Relaxed structures: YTaGe

In YTaGe, one Ge atom in 8 was replaced by Ga, In or Sb. All runs used one cell of 24 atoms, in which the atoms and the lattice relaxed.

YTaGe (P4/nmm), relaxed in r2SCAN+SOC:
{"group": "P4/nmm", "origin": 2, "cell": {"a": 4.031, "c": 7.781}, "sites": [["Ge", "2c", 0.25, 0.25, 0.7538], ["Ta", "2a", 0.25, 0.75, 0], ["Y", "2c", 0.25, 0.25, 0.3484]]}

Ga substituting for Ge in YTaGe (P4/nmm), 1 in 8, relaxed in r2SCAN:
{"group": "I4mm", "cell": {"a": 8.071, "c": 15.597}, "sites": [["Ga", "2a", 0, 0, 0.3759], ["Ge", "2a", 0, 0, 0.8766], ["Ge", "4b", 0, 0.5, 0.3772], ["Ge", "8c", 0.2499, 0.2499, 0.1233], ["Ta", "8d", 0, 0.2497, 0], ["Ta", "8d", 0, 0.2503, 0.5002], ["Y", "2a", 0, 0, 0.1732], ["Y", "2a", 0, 0, 0.6736], ["Y", "4b", 0, 0.5, 0.1732], ["Y", "8c", 0.2498, 0.2498, 0.3264]]}

Ga substituting for Ge in YTaGe (P4/nmm), 1 in 8, relaxed in PBEsol:
{"group": "I4mm", "cell": {"a": 7.987, "c": 15.482}, "sites": [["Ga", "2a", 0, 0, 0.3753], ["Ge", "2a", 0, 0, 0.8761], ["Ge", "4b", 0, 0.5, 0.3766], ["Ge", "8c", 0.2498, 0.2498, 0.1238], ["Ta", "8d", 0, 0.2496, 0], ["Ta", "8d", 0, 0.2502, 0.5003], ["Y", "2a", 0, 0, 0.1745], ["Y", "2a", 0, 0, 0.6747], ["Y", "4b", 0, 0.5, 0.1744], ["Y", "8c", 0.2499, 0.2499, 0.8252]]}

Ga substituting for Ge in YTaGe (P4/nmm), 1 in 8, relaxed in r2SCAN+SOC:
{"group": "I4mm", "cell": {"a": 8.076, "c": 15.578}, "sites": [["Ga", "2a", 0, 0, 0.3759], ["Ge", "2a", 0, 0, 0.8767], ["Ge", "4b", 0, 0.5, 0.3773], ["Ge", "8c", 0.2499, 0.2499, 0.1232], ["Ta", "8d", 0, 0.2497, 0], ["Ta", "8d", 0, 0.2503, 0.5002], ["Y", "2a", 0, 0, 0.173], ["Y", "2a", 0, 0, 0.6734], ["Y", "4b", 0, 0.5, 0.173], ["Y", "8c", 0.2498, 0.2498, 0.3266]]}

Ga substituting for Ge in YTaGe (P4/nmm), 1 in 8, relaxed in HISS:
{"group": "I4mm", "cell": {"a": 8.074, "c": 15.523}, "sites": [["Ga", "2a", 0, 0, 0.3763], ["Ge", "2a", 0, 0, 0.8774], ["Ge", "4b", 0, 0.5, 0.378], ["Ge", "8c", 0.25, 0.25, 0.1226], ["Ta", "8d", 0, 0.2496, 0.0001], ["Ta", "8d", 0, 0.2502, 0.5001], ["Y", "2a", 0, 0, 0.1721], ["Y", "2a", 0, 0, 0.6729], ["Y", "4b", 0, 0.5, 0.1723], ["Y", "8c", 0.2498, 0.2498, 0.3274]]}

Ga substituting for Ge in YTaGe (P4/nmm), 1 in 8, relaxed in HSE06:
{"group": "I4mm", "cell": {"a": 8.084, "c": 15.554}, "sites": [["Ga", "2a", 0, 0, 0.3759], ["Ge", "2a", 0, 0, 0.8769], ["Ge", "4b", 0, 0.5, 0.3776], ["Ge", "8c", 0.2499, 0.2499, 0.123], ["Ta", "8d", 0, 0.2498, 0.0001], ["Ta", "8d", 0, 0.2505, 0.5002], ["Y", "2a", 0, 0, 0.1724], ["Y", "2a", 0, 0, 0.673], ["Y", "4b", 0, 0.5, 0.1726], ["Y", "8c", 0.2499, 0.2499, 0.3271]]}

In substituting for Ge in YTaGe (P4/nmm), 1 in 8, relaxed in r2SCAN:
{"group": "I4mm", "cell": {"a": 8.103, "c": 15.697}, "sites": [["Ge", "2a", 0, 0, 0.8796], ["Ge", "4b", 0, 0.5, 0.3786], ["Ge", "8c", 0.2496, 0.2496, 0.6234], ["In", "2a", 0, 0, 0.368], ["Ta", "8d", 0, 0.25, 0.0009], ["Ta", "8d", 0, 0.2523, 0.5014], ["Y", "2a", 0, 0, 0.1692], ["Y", "2a", 0, 0, 0.6732], ["Y", "4b", 0, 0.5, 0.1735], ["Y", "8c", 0.2431, 0.2431, 0.8258]]}

In substituting for Ge in YTaGe (P4/nmm), 1 in 8, relaxed in PBEsol:
{"group": "I4mm", "cell": {"a": 8.015, "c": 15.584}, "sites": [["Ge", "2a", 0, 0, 0.879], ["Ge", "4b", 0, 0.5, 0.3779], ["Ge", "8c", 0.2498, 0.2498, 0.624], ["In", "2a", 0, 0, 0.3676], ["Ta", "8d", 0, 0.2501, 0.0008], ["Ta", "8d", 0, 0.2519, 0.5017], ["Y", "2a", 0, 0, 0.1705], ["Y", "2a", 0, 0, 0.6741], ["Y", "4b", 0, 0.5, 0.1747], ["Y", "8c", 0.243, 0.243, 0.8244]]}

In substituting for Ge in YTaGe (P4/nmm), 1 in 8, relaxed in r2SCAN+SOC:
{"group": "I4mm", "cell": {"a": 8.109, "c": 15.674}, "sites": [["Ge", "2a", 0, 0, 0.8797], ["Ge", "4b", 0, 0.5, 0.3786], ["Ge", "8c", 0.2497, 0.2497, 0.6233], ["In", "2a", 0, 0, 0.368], ["Ta", "8d", 0, 0.2501, 0.0009], ["Ta", "8d", 0, 0.2522, 0.5014], ["Y", "2a", 0, 0, 0.169], ["Y", "2a", 0, 0, 0.6729], ["Y", "4b", 0, 0.5, 0.1733], ["Y", "8c", 0.2431, 0.2431, 0.826]]}

In substituting for Ge in YTaGe (P4/nmm), 1 in 8, relaxed in HISS:
{"group": "I4mm", "cell": {"a": 8.102, "c": 15.626}, "sites": [["Ge", "2a", 0, 0, 0.8804], ["Ge", "4b", 0, 0.5, 0.3794], ["Ge", "8c", 0.2494, 0.2494, 0.6225], ["In", "2a", 0, 0, 0.3685], ["Ta", "8d", 0, 0.2501, 0.001], ["Ta", "8d", 0, 0.2519, 0.5011], ["Y", "2a", 0, 0, 0.1685], ["Y", "2a", 0, 0, 0.6726], ["Y", "4b", 0, 0.5, 0.1727], ["Y", "8c", 0.2434, 0.2434, 0.8268]]}

In substituting for Ge in YTaGe (P4/nmm), 1 in 8, relaxed in HSE06:
{"group": "I4mm", "cell": {"a": 8.113, "c": 15.652}, "sites": [["Ge", "2a", 0, 0, 0.8798], ["Ge", "4b", 0, 0.5, 0.3789], ["Ge", "8c", 0.2496, 0.2496, 0.623], ["In", "2a", 0, 0, 0.3684], ["Ta", "8d", 0, 0.2502, 0.001], ["Ta", "8d", 0, 0.2524, 0.5013], ["Y", "2a", 0, 0, 0.1688], ["Y", "2a", 0, 0, 0.6727], ["Y", "4b", 0, 0.5, 0.1729], ["Y", "8c", 0.2433, 0.2433, 0.8264]]}

Sb substituting for Ge in YTaGe (P4/nmm), 1 in 8, relaxed in r2SCAN:
{"group": "I4mm", "cell": {"a": 8.083, "c": 15.685}, "sites": [["Ge", "2a", 0, 0, 0.8808], ["Ge", "4b", 0, 0.5, 0.378], ["Ge", "8c", 0.2491, 0.2491, 0.6231], ["Sb", "2a", 0, 0, 0.3694], ["Ta", "8d", 0, 0.2505, 0.001], ["Ta", "8d", 0, 0.252, 0.501], ["Y", "2a", 0, 0, 0.1706], ["Y", "2a", 0, 0, 0.6747], ["Y", "4b", 0, 0.5, 0.1756], ["Y", "8c", 0.2425, 0.2425, 0.8243]]}

Sb substituting for Ge in YTaGe (P4/nmm), 1 in 8, relaxed in PBEsol:
{"group": "I4mm", "cell": {"a": 8.003, "c": 15.561}, "sites": [["Ge", "2a", 0, 0, 0.88], ["Ge", "4b", 0, 0.5, 0.3775], ["Ge", "8c", 0.2492, 0.2492, 0.6236], ["Sb", "2a", 0, 0, 0.3692], ["Ta", "8d", 0, 0.2506, 0.0009], ["Ta", "8d", 0, 0.252, 0.5011], ["Y", "2a", 0, 0, 0.1716], ["Y", "2a", 0, 0, 0.6755], ["Y", "4b", 0, 0.5, 0.1765], ["Y", "8c", 0.2429, 0.2429, 0.8233]]}

Sb substituting for Ge in YTaGe (P4/nmm), 1 in 8, relaxed in r2SCAN+SOC:
{"group": "I4mm", "cell": {"a": 8.089, "c": 15.66}, "sites": [["Ge", "2a", 0, 0, 0.8809], ["Ge", "4b", 0, 0.5, 0.3781], ["Ge", "8c", 0.2491, 0.2491, 0.623], ["Sb", "2a", 0, 0, 0.3694], ["Ta", "8d", 0, 0.2505, 0.001], ["Ta", "8d", 0, 0.252, 0.5009], ["Y", "2a", 0, 0, 0.1704], ["Y", "2a", 0, 0, 0.6745], ["Y", "4b", 0, 0.5, 0.1754], ["Y", "8c", 0.2425, 0.2425, 0.8245]]}

Sb substituting for Ge in YTaGe (P4/nmm), 1 in 8, relaxed in HISS:
{"group": "I4mm", "cell": {"a": 8.075, "c": 15.604}, "sites": [["Ge", "2a", 0, 0, 0.8815], ["Ge", "4b", 0, 0.5, 0.3786], ["Ge", "8c", 0.2488, 0.2488, 0.6224], ["Sb", "2a", 0, 0, 0.3697], ["Ta", "8d", 0, 0.2506, 0.0011], ["Ta", "8d", 0, 0.2517, 0.5007], ["Y", "2a", 0, 0, 0.17], ["Y", "2a", 0, 0, 0.6743], ["Y", "4b", 0, 0.5, 0.1751], ["Y", "8c", 0.2426, 0.2426, 0.8251]]}

Sb substituting for Ge in YTaGe (P4/nmm), 1 in 8, relaxed in HSE06:
{"group": "I4mm", "cell": {"a": 8.09, "c": 15.626}, "sites": [["Ge", "2a", 0, 0, 0.8811], ["Ge", "4b", 0, 0.5, 0.3781], ["Ge", "8c", 0.2487, 0.2487, 0.6228], ["Sb", "2a", 0, 0, 0.3694], ["Ta", "8d", 0, 0.2506, 0.0011], ["Ta", "8d", 0, 0.2517, 0.5007], ["Y", "2a", 0, 0, 0.17], ["Y", "2a", 0, 0, 0.6745], ["Y", "4b", 0, 0.5, 0.1752], ["Y", "8c", 0.2427, 0.2427, 0.825]]}
